Relaxed point defects in SiGe5Sn2 (I-4)

Each is one defect in a periodic cell, named by the atoms that it adds and removes. Nearby atoms may have rearranged, and its site needn't be the most stable one. Unless it was free, the lattice is the bulk crystal's, which may come from another functional.

Ge in place of one Sn atom (Ge31Si6Sn11, charge -4), relaxed in r2SCAN:
48
Lattice="2.936 -8.8081 -5.8316 2.936 8.8081 -5.8316 8.8081 -2.936 5.8316" pbc="T T T"
Ge 5.925 -2.954 -8.698
Sn 8.72 -0.169 -8.681
Ge 5.864 2.907 -8.713
Ge 4.338 -4.321 -7.363
Ge 4.37 1.65 -7.13
Ge 7.096 -1.555 -6.968
Si 3.033 -2.95 -5.89
Si 8.75 2.932 -5.856
Sn 5.848 -5.843 -5.795
Si 8.763 -2.923 -5.829
Si 14.62 -2.931 -5.766
Ge 5.145 -1.871 -5.317
Ge 5.071 0.577 -4.99
Ge 7.388 1.451 -4.469
Ge 10.12 -1.506 -4.353
Ge 4.227 4.379 -4.385
Ge 4.246 -7.379 -4.335
Ge 7.556 -4.416 -4.341
Ge 13.363 -4.379 -4.295
Ge 3.178 -0.112 -3.123
Sn 5.885 -2.889 -2.987
Ge 8.783 0.035 -2.987
Ge 8.813 -5.946 -2.897
Sn 5.86 2.931 -2.88
Ge 8.785 5.873 -2.93
Sn 11.738 -2.931 -2.804
Ge 7.238 -7.213 -1.464
Ge 7.324 -1.263 -1.467
Ge 10.245 1.379 -1.472
Ge 10.261 -10.445 -1.412
Ge 10.278 -4.624 -1.385
Ge 4.402 -4.496 -1.446
Ge 1.47 -1.121 -1.432
Ge 4.334 1.318 -1.422
Ge 7.271 4.619 -1.412
Si 5.856 0.019 -0.053
Sn 8.799 -8.761 0.033
Sn 2.88 -2.881 -0.004
Sn 8.791 -2.925 -0.009
Si 11.66 0.065 -0.022
Sn 8.784 2.992 0.02
Ge 7.154 -4.454 1.442
Ge 10.494 -1.475 1.446
Ge 4.592 -1.416 1.41
Ge 7.167 1.405 1.434
Ge 10.498 -7.274 1.462
Sn 8.793 -0.099 2.85
Sn 8.867 -5.804 2.96

Ge in place of one Sn atom (Ge31Si6Sn11, charge -6), loosely relaxed in r2SCAN:
48
Lattice="2.936 -8.8081 -5.8316 2.936 8.8081 -5.8316 8.8081 -2.936 5.8316" pbc="T T T"
Si 5.859 -0.007 -11.632
Sn 8.793 -0.041 -8.795
Ge 5.812 -2.938 -8.683
Ge 5.882 2.944 -8.706
Ge 4.34 -4.222 -7.185
Ge 7.402 -1.705 -7.231
Ge 4.464 1.768 -7.024
Si 8.983 -3.03 -5.982
Sn 5.904 -5.878 -5.82
Si 2.932 -2.92 -5.785
Sn 6.041 0.03 -5.788
Sn 11.718 0.032 -5.81
Sn 5.82 5.753 -5.849
Ge 7.601 -4.322 -4.451
Ge 4.211 -7.32 -4.364
Ge 13.358 -4.398 -4.356
Ge 10.117 -1.554 -4.386
Ge 4.285 -1.461 -4.379
Ge 7.511 1.752 -4.215
Ge 4.23 4.368 -4.201
Ge 5.1 2.119 -3.836
Ge 8.86 -5.862 -2.971
Sn 5.905 -2.965 -2.96
Ge 8.761 -0.006 -3.01
Sn 11.683 2.908 -2.853
Ge 8.731 5.829 -2.926
Sn 11.854 -2.823 -2.834
Ge 2.963 -0.001 -2.831
Ge 7.074 4.306 -1.795
Ge 7.297 -7.131 -1.495
Ge 4.519 -4.561 -1.457
Ge 7.302 -1.295 -1.462
Ge 4.552 1.437 -1.507
Ge 10.233 -10.477 -1.407
Ge 10.351 -4.542 -1.437
Ge 1.41 -1.318 -1.373
Ge 10.233 1.217 -1.418
Sn 8.77 3.006 -0.153
Si 5.937 -5.851 -0.021
Sn 8.843 -2.862 -0.032
Si 5.886 0.007 -0.042
Si 11.67 0.102 0.109
Ge 7.219 -4.358 1.415
Ge 4.583 -1.484 1.351
Ge 7.246 1.451 1.4
Ge 10.441 -7.283 1.509
Ge 10.47 -1.422 1.527
Sn 8.792 -0.018 2.957

Ge in place of one Sn atom (Ge31Si6Sn11, charge -8), relaxed in r2SCAN:
48
Lattice="2.936 -8.8081 -5.8316 2.936 8.8081 -5.8316 8.8081 -2.936 5.8316" pbc="T T T"
Ge 6.776 -2.326 -8.88
Ge 5.856 2.982 -8.67
Sn 8.595 -0.137 -8.555
Ge 4.65 -3.931 -7.257
Ge 4.275 1.714 -7.195
Ge 6.625 -2.194 -6.373
Sn 5.851 -5.856 -5.837
Si 2.93 -2.997 -5.786
Si 8.83 -3.026 -5.814
Sn 11.679 -0.042 -5.771
Ge 7.553 0.113 -5.823
Si 8.564 2.713 -5.701
Ge 5.271 0.758 -5.18
Ge 4.173 -1.371 -4.454
Ge 4.243 -7.307 -4.311
Ge 7.582 -4.467 -4.329
Ge 13.552 -4.404 -4.314
Ge 10.085 -1.592 -4.292
Ge 4.376 4.346 -4.227
Ge 8.571 0.148 -3.325
Sn 6.24 2.565 -3.274
Sn 5.888 -2.865 -3.025
Sn 11.833 -2.98 -2.871
Ge 2.886 0.042 -2.861
Sn 11.64 2.997 -2.851
Ge 8.842 -5.949 -2.826
Ge 10.297 -10.358 -1.467
Ge 7.358 -1.199 -1.538
Ge 10.111 1.28 -1.503
Ge 4.477 1.418 -1.489
Ge 7.21 4.544 -1.53
Ge 7.256 -7.182 -1.398
Ge 10.329 -4.6 -1.376
Ge 4.525 -4.535 -1.425
Ge 1.415 -1.255 -1.341
Si 5.887 0.035 -0.056
Si 11.706 -11.643 0.036
Sn 2.99 -2.939 0.048
Sn 8.786 -2.893 0.005
Si 11.68 0.163 -0.026
Sn 8.841 3.062 -0.04
Ge 7.059 -4.438 1.381
Ge 7.231 1.476 1.423
Ge 10.369 -7.291 1.52
Ge 10.43 -1.356 1.452
Ge 4.571 -1.303 1.463
Ge 5.839 -2.882 2.919
Sn 8.909 0.166 3.021

Ge in place of one Sn atom (Ge31Si6Sn11, charge -3, atomic moments summing to 0.5 μB), loosely relaxed in r2SCAN:
48
Lattice="2.936 -8.8081 -5.8316 2.936 8.8081 -5.8316 8.8081 -2.936 5.8316" pbc="T T T"
Ge 5.902 -3.021 -8.732
Ge 5.852 2.942 -8.724
Sn 8.649 -0.112 -8.591
Ge 4.339 -4.368 -7.362
Ge 4.369 1.666 -7.17
Ge 7.089 -1.713 -6.986
Si 3.075 -2.931 -5.923
Sn 5.857 -5.884 -5.786
Si 8.794 -2.961 -5.81
Si 14.623 -2.946 -5.773
Ge 5.128 -1.737 -5.293
Ge 5.081 0.69 -4.993
Ge 7.421 1.474 -4.474
Ge 4.247 4.356 -4.412
Ge 4.211 -7.379 -4.323
Ge 7.57 -4.45 -4.341
Ge 13.369 -4.409 -4.306
Ge 10.117 -1.499 -4.343
Ge 3.179 -0.126 -3.133
Sn 5.917 -2.891 -3.028
Ge 8.775 0.042 -2.968
Ge 8.831 -5.962 -2.888
Sn 5.869 2.925 -2.881
Ge 8.774 5.88 -2.909
Sn 11.758 -2.931 -2.834
Ge 4.408 -4.472 -1.475
Ge 7.294 -1.265 -1.46
Ge 10.257 1.382 -1.478
Ge 10.246 -10.451 -1.389
Ge 7.248 -7.192 -1.427
Ge 10.297 -4.607 -1.407
Ge 1.472 -1.126 -1.447
Ge 4.343 1.299 -1.433
Ge 7.289 4.596 -1.412
Si 5.823 -5.832 -0.023
Sn 2.879 -2.874 -0.014
Sn 8.797 -2.92 -0.019
Si 5.812 0.002 -0.013
Si 11.663 0.057 -0.039
Sn 8.785 2.966 0.02
Sn 8.806 -8.748 0.052
Ge 7.154 -4.419 1.444
Ge 10.497 -1.482 1.436
Ge 7.168 1.385 1.437
Ge 10.518 -7.225 1.45
Ge 4.514 -1.413 1.487
Sn 8.858 -5.786 2.948
Sn 8.781 -0.13 2.857

Ge in place of one Sn atom (Ge31Si6Sn11, charge -7, atomic moments summing to 0.5 μB), loosely relaxed in r2SCAN:
48
Lattice="2.936 -8.8081 -5.8316 2.936 8.8081 -5.8316 8.8081 -2.936 5.8316" pbc="T T T"
Ge 6.758 -2.299 -8.847
Ge 5.858 2.985 -8.695
Sn 8.607 -0.12 -8.563
Ge 4.638 -3.938 -7.265
Ge 4.306 1.709 -7.193
Ge 6.579 -2.172 -6.329
Sn 5.874 -5.853 -5.851
Si 2.941 -2.962 -5.787
Si 8.815 -3.004 -5.833
Sn 11.681 -0.005 -5.79
Ge 7.649 0.118 -5.759
Sn 5.89 5.886 -5.785
Si 8.54 2.732 -5.733
Ge 5.333 0.739 -5.197
Ge 4.205 -1.372 -4.423
Ge 4.255 -7.304 -4.333
Ge 7.587 -4.459 -4.339
Ge 13.548 -4.391 -4.319
Ge 10.097 -1.579 -4.315
Ge 4.333 4.369 -4.233
Ge 8.554 0.102 -3.258
Sn 6.22 2.596 -3.327
Sn 5.902 -2.878 -3.006
Sn 11.837 -2.977 -2.869
Ge 2.887 0.029 -2.855
Sn 11.643 2.978 -2.853
Ge 8.855 -5.931 -2.834
Ge 10.282 -10.354 -1.476
Ge 7.337 -1.229 -1.491
Ge 10.112 1.259 -1.502
Ge 4.497 1.4 -1.499
Ge 7.223 4.526 -1.546
Ge 7.25 -7.154 -1.42
Ge 10.33 -4.582 -1.379
Ge 4.487 -4.52 -1.429
Ge 1.389 -1.253 -1.35
Si 11.696 -11.626 0.028
Sn 8.776 -2.923 0.012
Si 5.88 0.031 -0.032
Si 11.674 0.132 -0.017
Sn 8.844 3.042 -0.033
Ge 7.052 -4.476 1.385
Ge 7.231 1.47 1.434
Ge 10.382 -7.279 1.51
Ge 10.428 -1.39 1.458
Ge 4.557 -1.315 1.47
Ge 5.843 -2.899 2.898
Sn 8.917 0.153 3.013

Ge in place of one Si atom (Ge31Si5Sn12, charge -2), loosely relaxed in r2SCAN:
48
Lattice="2.936 -8.8081 -5.8316 2.936 8.8081 -5.8316 8.8081 -2.936 5.8316" pbc="T T T"
Ge 5.9 -3.025 -8.718
Ge 7.38 -1.644 -7.279
Ge 4.388 1.642 -7.287
Ge 4.363 -4.281 -7.249
Sn 5.886 0.001 -5.852
Sn 5.89 -5.906 -5.834
Si 8.81 -2.93 -5.83
Si 2.944 2.922 -5.839
Ge 13.843 -2.251 -5.116
Ge 7.528 -4.399 -4.394
Ge 4.277 -1.514 -4.416
Ge 10.131 -1.485 -4.403
Ge 7.536 1.488 -4.409
Ge 4.269 4.365 -4.411
Ge 4.289 -7.374 -4.341
Ge 13.352 -4.512 -4.323
Sn 5.922 -8.826 -2.915
Ge 2.994 -5.857 -2.891
Ge 8.827 -5.878 -2.915
Sn 5.882 -2.961 -2.905
Sn 11.741 -2.97 -2.907
Ge 2.928 -0.105 -2.912
Ge 8.83 -0.011 -2.94
Sn 5.898 2.923 -2.939
Ge 10.222 -10.388 -1.536
Ge 4.425 1.283 -1.49
Ge 10.327 1.301 -1.464
Ge 7.26 -7.094 -1.443
Ge 10.264 -4.559 -1.387
Ge 4.358 -4.485 -1.368
Ge 7.321 -1.294 -1.435
Ge 7.31 4.579 -1.437
Ge 1.218 -0.956 -1.25
Sn 2.794 -2.803 -0.091
Sn 8.773 -8.735 -0.035
Si 11.731 -5.891 0.003
Si 5.839 -5.802 -0.01
Si 5.855 0.002 -0.018
Sn 8.802 2.911 -0.027
Sn 8.775 -2.935 0.051
Ge 4.542 -1.474 1.391
Ge 10.508 -1.487 1.436
Ge 7.176 1.433 1.427
Ge 10.441 -7.325 1.477
Ge 7.182 -4.471 1.499
Ge 5.84 -2.946 2.87
Sn 8.838 -0.03 2.857
Sn 8.914 -5.796 3.012

Si in place of one Ge atom (Ge29Si7Sn12, charge -2), loosely relaxed in r2SCAN:
48
Lattice="2.936 -8.8081 -5.8316 2.936 8.8081 -5.8316 8.8081 -2.936 5.8316" pbc="T T T"
Si 5.119 2.288 -9.424
Ge 5.879 -2.928 -8.748
Ge 4.384 -4.247 -7.278
Ge 7.362 -1.604 -7.268
Ge 4.412 1.673 -7.203
Sn 5.887 -5.87 -5.82
Si 8.798 -2.909 -5.828
Sn 5.9 0.021 -5.781
Si 2.942 2.949 -5.805
Ge 4.242 -7.388 -4.411
Ge 13.388 -4.358 -4.373
Ge 7.5 -4.346 -4.372
Ge 4.276 -1.513 -4.383
Ge 10.104 -1.466 -4.382
Ge 7.568 1.534 -4.389
Ge 4.254 4.419 -4.396
Sn 5.881 -8.792 -2.935
Ge 8.793 -5.874 -2.929
Sn 11.766 -2.896 -2.896
Ge 2.947 -0.02 -2.934
Ge 8.791 -0.008 -2.916
Sn 5.874 2.939 -2.933
Sn 5.781 -3.046 -2.82
Ge 4.18 -4.881 -1.622
Ge 10.292 -4.572 -1.462
Ge 10.3 -10.446 -1.404
Ge 7.291 -7.157 -1.444
Ge 1.462 -1.328 -1.437
Ge 7.285 -1.334 -1.44
Ge 4.432 1.299 -1.445
Ge 10.3 1.289 -1.431
Ge 7.306 4.584 -1.43
Si 5.847 -5.801 -0.066
Sn 3.007 -3.005 -0.098
Sn 8.812 -8.777 0.009
Si 11.754 -5.852 -0.033
Sn 8.812 -2.944 0.008
Si 0.027 -0.019 -0.022
Si 5.87 -0.008 -0.004
Sn 8.821 2.949 0.004
Ge 10.457 -7.278 1.429
Ge 4.549 -1.457 1.428
Ge 10.455 -1.448 1.447
Ge 7.172 1.448 1.441
Ge 7.17 -4.437 1.458
Sn 8.819 -5.877 2.912
Ge 5.883 -2.924 2.914
Sn 8.796 -0.02 2.909

Si in place of one Ge atom (Ge29Si7Sn12, charge -4), relaxed in r2SCAN:
48
Lattice="2.936 -8.8081 -5.8316 2.936 8.8081 -5.8316 8.8081 -2.936 5.8316" pbc="T T T"
Si 5.069 2.225 -9.249
Sn 8.715 0.032 -8.766
Ge 5.786 -2.909 -8.748
Ge 4.341 -4.276 -7.274
Ge 7.31 -1.648 -7.276
Ge 5.217 2.424 -6.866
Si 8.766 -2.949 -5.876
Sn 5.838 0.032 -5.883
Sn 11.594 0.013 -5.879
Sn 5.845 -5.925 -5.842
Si 3.043 2.91 -5.833
Ge 4.123 -7.392 -4.453
Ge 7.494 -4.4 -4.42
Ge 13.288 -4.339 -4.36
Ge 4.25 -1.561 -4.423
Ge 10.066 -1.553 -4.389
Ge 7.549 1.457 -4.407
Ge 4.17 4.44 -4.345
Ge 2.935 -0.05 -2.963
Sn 5.851 2.915 -2.978
Ge 8.814 -5.885 -2.937
Sn 5.814 -3.055 -2.86
Ge 8.821 -0.017 -2.933
Sn 11.77 2.866 -2.911
Sn 11.953 -2.608 -2.808
Ge 10.379 -4.556 -1.576
Ge 7.221 -7.124 -1.478
Ge 7.289 -1.347 -1.482
Ge 4.42 1.277 -1.467
Ge 7.281 4.551 -1.464
Ge 10.253 -10.449 -1.411
Ge 4.248 -4.777 -1.435
Ge 1.461 -1.356 -1.448
Ge 10.341 1.219 -1.413
Sn 8.836 -2.992 -0.057
Si 11.721 5.79 -0.055
Si 11.667 -5.917 -0.034
Si 5.866 -5.824 0.018
Sn 2.97 -2.955 0.015
Si 5.861 -0.035 -0.027
Sn 8.825 2.915 -0.028
Ge 10.384 -7.416 1.395
Ge 10.47 -1.461 1.392
Ge 7.167 1.425 1.406
Ge 7.218 -4.444 1.474
Ge 4.539 -1.412 1.473
Ge 5.87 -2.944 2.906
Sn 8.79 -0.062 2.881

Si in place of one Ge atom (Ge29Si7Sn12, charge -3, atomic moments summing to 0.5 μB), relaxed in r2SCAN:
48
Lattice="2.936 -8.8081 -5.8316 2.936 8.8081 -5.8316 8.8081 -2.936 5.8316" pbc="T T T"
Si 5.062 2.233 -9.269
Sn 8.727 0.038 -8.758
Ge 5.807 -2.915 -8.74
Ge 4.339 -4.264 -7.273
Ge 7.323 -1.643 -7.272
Ge 5.222 2.403 -6.913
Si 8.762 -2.954 -5.86
Sn 5.85 0.028 -5.879
Sn 11.605 0.011 -5.916
Si 3.062 2.93 -5.865
Sn 5.82 -5.919 -5.83
Si 8.8 2.968 -5.78
Sn 5.894 5.882 -5.785
Ge 4.114 -7.425 -4.451
Ge 7.472 -4.401 -4.41
Ge 13.318 -4.368 -4.387
Ge 4.233 -1.545 -4.427
Ge 10.079 -1.548 -4.4
Ge 7.541 1.439 -4.37
Ge 4.186 4.43 -4.341
Ge 2.932 -0.039 -2.965
Sn 5.855 2.916 -2.954
Ge 8.815 -5.865 -2.938
Sn 5.771 -3.061 -2.866
Sn 11.982 -2.639 -2.87
Ge 8.809 -0.056 -2.913
Sn 11.763 2.857 -2.92
Ge 8.802 5.864 -2.927
Ge 10.381 -4.52 -1.562
Ge 7.226 -7.107 -1.481
Ge 1.464 -1.366 -1.471
Ge 7.269 -1.367 -1.462
Ge 4.406 1.281 -1.455
Ge 7.289 4.552 -1.452
Ge 10.268 -10.456 -1.435
Ge 4.235 -4.756 -1.357
Ge 10.327 1.216 -1.422
Si 11.727 5.776 -0.079
Si 11.671 -5.903 -0.04
Sn 8.835 -2.982 -0.042
Si 5.854 -0.027 -0.023
Sn 8.821 2.907 -0.027
Ge 10.371 -7.409 1.371
Ge 10.488 -1.449 1.378
Ge 7.161 1.428 1.414
Ge 7.218 -4.442 1.479
Ge 4.546 -1.403 1.483
Sn 8.804 -0.048 2.873

One interstitial Ge atom (Ge61Si12Sn24, charge +2), relaxed in r2SCAN:
97
Lattice="-8.8081 -8.8081 -5.8316 8.8081 -8.8081 -5.8316 5.872 -5.872 11.6632" pbc="T T T"
Ge 1.287 -16.159 -10.244
Ge 0 -14.688 -8.745
Ge -1.485 -15.97 -7.264
Ge 1.484 -13.371 -7.29
Si -2.932 -14.676 -5.831
Si 2.892 -14.684 -5.83
Sn -0.005 -11.747 -5.834
Sn 5.898 -11.627 -5.839
Ge 5.881 -14.67 -5.748
Ge 4.213 -19.151 -4.363
Ge 1.633 -16.137 -4.376
Ge -1.632 -13.242 -4.397
Ge -4.206 -10.271 -4.42
Ge 1.63 -10.24 -4.415
Ge 7.552 -10.214 -4.355
Ge -1.616 -7.376 -4.423
Ge 4.238 -7.358 -4.393
Ge 4.186 -13.179 -4.342
Sn -5.937 -8.903 -3.002
Ge -2.928 -5.866 -2.98
Ge 2.931 -17.632 -2.914
Sn -0.001 -14.68 -2.912
Ge -2.933 -11.757 -2.925
Ge 2.889 -11.666 -2.851
Ge 8.817 -11.75 -2.908
Sn 0.005 -8.802 -2.921
Sn 5.877 -8.786 -2.907
Ge 2.949 -5.867 -2.914
Sn 5.864 -14.687 -2.773
Ge -1.406 -10.48 -1.473
Ge -4.493 -7.239 -1.518
Ge 1.465 -7.182 -1.453
Ge -1.356 -4.497 -1.529
Ge 1.449 -18.923 -1.442
Ge 4.39 -16.367 -1.398
Ge 1.443 -13.054 -1.428
Ge -4.421 -13.04 -1.448
Ge 7.347 -13.012 -1.399
Ge 10.286 -10.461 -1.418
Ge 4.451 -10.423 -1.426
Ge 4.437 -4.578 -1.444
Sn 2.942 -20.55 0.004
Si 0.016 -17.613 -0.012
Si 5.877 -17.63 0.022
Sn -2.921 -14.667 -0.009
Sn 2.938 -14.676 0.024
Sn 8.819 -14.69 0.018
Si 0.007 -11.752 0.013
Si 5.873 -11.734 0.019
Sn -2.941 -8.924 -0.001
Sn 2.951 -8.795 0.017
Sn 8.804 -8.804 0.004
Si 0.053 -5.863 -0.002
Sn 2.943 -2.942 -0.013
Ge 4.575 -19.068 1.449
Ge 1.298 -16.178 1.439
Ge 7.162 -16.167 1.441
Ge -1.292 -13.191 1.445
Ge 4.587 -13.189 1.444
Ge 10.446 -13.182 1.435
Ge 1.324 -10.316 1.43
Ge 7.175 -10.292 1.448
Ge 4.592 -7.308 1.443
Ge -1.245 -7.37 1.488
Ge 1.319 -4.416 1.452
Sn 2.938 -17.62 2.914
Sn 8.802 -17.613 2.906
Ge 0.018 -14.674 2.912
Ge 5.877 -14.68 2.924
Ge 11.745 -14.667 2.91
Sn -2.932 -11.768 2.928
Sn 2.958 -11.745 2.925
Sn 8.811 -11.744 2.913
Ge 5.882 -8.801 2.92
Sn 2.951 -5.875 2.914
Ge 0.058 -8.884 2.983
Ge -1.466 -15.954 4.398
Ge 4.383 -15.982 4.38
Ge 10.221 -15.943 4.36
Ge 1.506 -13.38 4.381
Ge 7.369 -13.38 4.382
Ge 13.225 -13.387 4.396
Ge -1.509 -10.125 4.406
Ge 4.392 -10.095 4.386
Ge 1.509 -7.497 4.399
Ge 7.37 -7.512 4.392
Si -2.932 -14.672 5.821
Si 2.944 -14.682 5.816
Si 8.806 -14.66 5.836
Sn 0.012 -11.754 5.822
Sn 5.884 -11.736 5.817
Si 2.952 -8.805 5.826
Si 2.937 -2.952 5.823
Ge 7.541 -10.265 7.244
Ge 1.625 -10.229 7.248
Ge 4.222 -7.331 7.245
Sn 5.955 -8.712 8.651

One interstitial Si atom (Ge60Si13Sn24, charge +2), relaxed in r2SCAN:
97
Lattice="-8.8081 -8.8081 -5.8316 8.8081 -8.8081 -5.8316 5.872 -5.872 11.6632" pbc="T T T"
Ge 1.289 -16.16 -10.24
Ge 0.001 -14.688 -8.743
Ge -1.487 -15.969 -7.263
Ge 1.486 -13.373 -7.285
Si -2.935 -14.675 -5.829
Si 2.898 -14.689 -5.827
Sn -5.868 -11.746 -5.842
Sn -0.006 -11.749 -5.832
Sn 5.901 -11.633 -5.837
Si 5.878 -14.674 -5.739
Ge 4.209 -19.154 -4.36
Ge 1.63 -16.138 -4.375
Ge -1.634 -13.242 -4.394
Ge 4.213 -13.204 -4.365
Ge -4.211 -10.267 -4.412
Ge 1.634 -10.246 -4.412
Ge 7.551 -10.213 -4.352
Ge -1.617 -7.379 -4.423
Ge 4.234 -7.357 -4.39
Sn -5.925 -8.886 -2.984
Ge -2.932 -5.869 -2.979
Ge 2.927 -17.633 -2.912
Sn -0.005 -14.683 -2.91
Ge -2.937 -11.757 -2.923
Ge 2.903 -11.683 -2.862
Ge 8.818 -11.747 -2.907
Sn 0.006 -8.806 -2.921
Sn 5.874 -8.785 -2.905
Ge 2.943 -5.865 -2.911
Sn 5.863 -14.688 -2.777
Ge -1.409 -10.48 -1.472
Ge -4.468 -7.218 -1.49
Ge 1.459 -7.181 -1.45
Ge -1.388 -4.521 -1.503
Ge 1.443 -18.923 -1.44
Ge 4.387 -16.367 -1.398
Ge 1.444 -13.055 -1.432
Ge -4.424 -13.043 -1.446
Ge 7.347 -13.01 -1.4
Ge 10.289 -10.457 -1.419
Ge 4.449 -10.427 -1.427
Ge 4.433 -4.577 -1.441
Sn 2.938 -20.549 0.006
Si 0.009 -17.615 -0.007
Si 5.874 -17.63 0.022
Sn -2.925 -14.671 -0.005
Sn 2.934 -14.677 0.026
Sn 8.815 -14.691 0.019
Si 0.006 -11.753 0.011
Si 5.871 -11.734 0.02
Sn -2.947 -8.923 0.001
Sn 2.946 -8.798 0.015
Sn 8.802 -8.805 0.004
Si 0.043 -5.859 -0.001
Ge 1.294 -16.18 1.441
Ge 7.159 -16.167 1.442
Ge -1.294 -13.192 1.445
Ge 4.582 -13.188 1.446
Ge 10.444 -13.183 1.438
Ge 1.314 -10.312 1.431
Ge 7.173 -10.293 1.449
Ge 4.588 -7.309 1.442
Ge 4.574 -19.069 1.45
Ge -1.276 -7.347 1.465
Ge 1.315 -4.415 1.452
Sn 2.935 -17.622 2.915
Sn 8.8 -17.614 2.907
Ge 0.014 -14.676 2.914
Ge 5.872 -14.68 2.926
Ge 11.744 -14.669 2.913
Sn -2.935 -11.77 2.929
Sn 2.95 -11.743 2.925
Sn 8.808 -11.746 2.915
Ge 5.878 -8.802 2.919
Sn 2.947 -5.876 2.914
Ge 0.038 -8.871 2.971
Ge -1.474 -15.958 4.397
Ge 4.38 -15.984 4.382
Ge 10.22 -15.946 4.363
Ge 1.502 -13.382 4.383
Ge 7.365 -13.382 4.384
Ge 13.224 -13.388 4.4
Ge -1.513 -10.123 4.403
Ge 4.387 -10.096 4.386
Ge 1.5 -7.498 4.393
Ge 7.365 -7.515 4.394
Si -2.931 -14.673 5.825
Si 2.941 -14.684 5.818
Si 8.804 -14.662 5.838
Sn 0.007 -11.753 5.82
Sn 5.881 -11.736 5.818
Si 2.945 -8.804 5.823
Si 2.933 -2.954 5.824
Ge 1.621 -10.23 7.246
Ge 4.217 -7.335 7.247
Ge 7.53 -10.263 7.252
Sn 5.934 -8.726 8.666
